Relaxed structures: Pnma MoO3(100) on R-3m NaInS2(10-14)

2 cells of MoO3(100) on 1 of NaInS2(10-14), with [010] along [1-210]; the film is strained by +3.3% and +1.3% in the plane and −3.0% along its normal. The learned potential PET-MAD placed the film on the substrate, for up to three pairs of terminations. DFT then relaxed up to 6 Å on each side of the interface, with the rest of the substrate held and the rest of the film rigid, and the same atoms of each slab alone.

The interface (7 In, 12 Mo, 7 Na, 36 O and 14 S atoms), relaxed in r2SCAN+rVV10:
76
Lattice="3.8076 0 0 0 7.9018 0 0 0 51.84" pbc="T T F"
S 1.908 6.941 6.673
Na 0.003 4.764 6.833
S 1.902 2.556 6.972
In 0.003 0.693 7.109
S 0 0.837 9.644
In 1.904 2.686 9.621
Na 1.904 6.601 9.582
S 0 4.488 9.713
S 1.904 2.686 12.28
Na 0 0.563 12.379
In 0 4.514 12.379
S 1.904 6.342 12.478
S 0 4.521 15.02
Na 1.904 2.398 15.119
In 1.904 6.348 15.119
S 0 0.275 15.218
S 1.904 6.355 17.76
In 0 0.281 17.859
Na 0 4.232 17.859
S 1.904 2.109 17.958
S 3.806 0.288 20.518
In 1.902 2.105 20.638
S 3.805 3.937 20.623
Na 1.902 6.066 20.685
In 3.804 4.03 23.216
S 1.901 2.186 23.274
Na 3.805 7.883 23.424
S 1.899 5.706 23.557
O 3.795 0.008 25.744
O 3.792 3.854 25.74
Mo 3.795 0.175 27.413
Mo 3.79 4.116 27.405
O 3.791 5.85 27.533
O 3.793 1.901 27.617
O 1.887 3.852 27.878
O 1.89 7.799 27.878
O 3.791 3.769 29.651
O 3.792 7.706 29.66
O 1.887 1.758 29.956
O 1.888 5.706 29.957
Mo 1.888 3.488 30.148
Mo 1.889 7.436 30.149
O 1.888 3.689 31.808
O 1.888 7.64 31.808
O 3.789 1.714 32.329
O 3.789 5.665 32.329
Mo 3.79 1.525 33.995
Mo 3.79 5.476 33.995
O 3.79 3.754 34.194
O 3.79 7.705 34.194
O 1.888 1.81 34.47
O 1.888 5.76 34.47
O 3.792 1.869 36.262
O 3.792 5.819 36.262
O 1.889 3.873 36.546
O 1.889 7.824 36.546
Mo 1.891 2.152 36.738
Mo 1.891 6.103 36.738
O 1.89 1.96 38.403
O 1.89 5.911 38.403
O 3.797 3.935 38.934
O 3.797 7.886 38.934
Mo 3.797 0.176 40.597
Mo 3.797 4.127 40.597
O 3.787 1.902 40.794
O 3.787 5.853 40.794
O 1.884 3.844 41.072
O 1.884 7.795 41.072
O 3.788 3.785 42.877
O 3.788 7.736 42.877
O 1.885 1.771 43.175
O 1.885 5.722 43.175
Mo 1.885 3.503 43.362
Mo 1.885 7.454 43.362
O 1.882 3.712 45.014
O 1.882 7.663 45.014

The strained slab of Pnma MoO3(100) alone (12 Mo and 36 O atoms), relaxed in r2SCAN+rVV10:
48
Lattice="3.8076 0 0 0 7.9018 0 0 0 33.6" pbc="T T F"
O 3.79 3.913 7.235
O 3.79 7.864 7.235
Mo 3.79 0.167 8.888
Mo 3.79 4.118 8.888
O 3.79 1.898 9.073
O 3.79 5.849 9.074
O 1.886 3.835 9.367
O 1.886 7.786 9.367
O 3.791 3.756 11.162
O 3.791 7.706 11.162
O 1.887 1.745 11.447
O 1.887 5.696 11.447
Mo 1.887 3.47 11.638
Mo 1.887 7.421 11.638
O 1.887 3.675 13.297
O 1.887 7.626 13.297
O 3.788 1.699 13.819
O 3.788 5.65 13.819
Mo 3.789 1.51 15.484
Mo 3.789 5.461 15.484
O 3.789 3.74 15.683
O 3.789 7.691 15.683
O 1.887 1.795 15.96
O 1.887 5.746 15.96
O 3.791 1.854 17.751
O 3.791 5.805 17.751
O 1.889 3.859 18.035
O 1.889 7.81 18.035
Mo 1.89 2.137 18.227
Mo 1.89 6.088 18.227
O 1.889 1.945 19.892
O 1.889 5.896 19.892
O 3.796 3.921 20.423
O 3.796 7.872 20.423
Mo 3.796 0.161 22.086
Mo 3.796 4.112 22.086
O 3.786 1.887 22.284
O 3.786 5.838 22.284
O 1.883 3.83 22.561
O 1.883 7.781 22.561
O 3.787 3.77 24.366
O 3.787 7.721 24.366
O 1.884 1.756 24.664
O 1.884 5.707 24.664
Mo 1.884 3.488 24.851
Mo 1.884 7.439 24.851
O 1.881 3.697 26.504
O 1.881 7.649 26.504
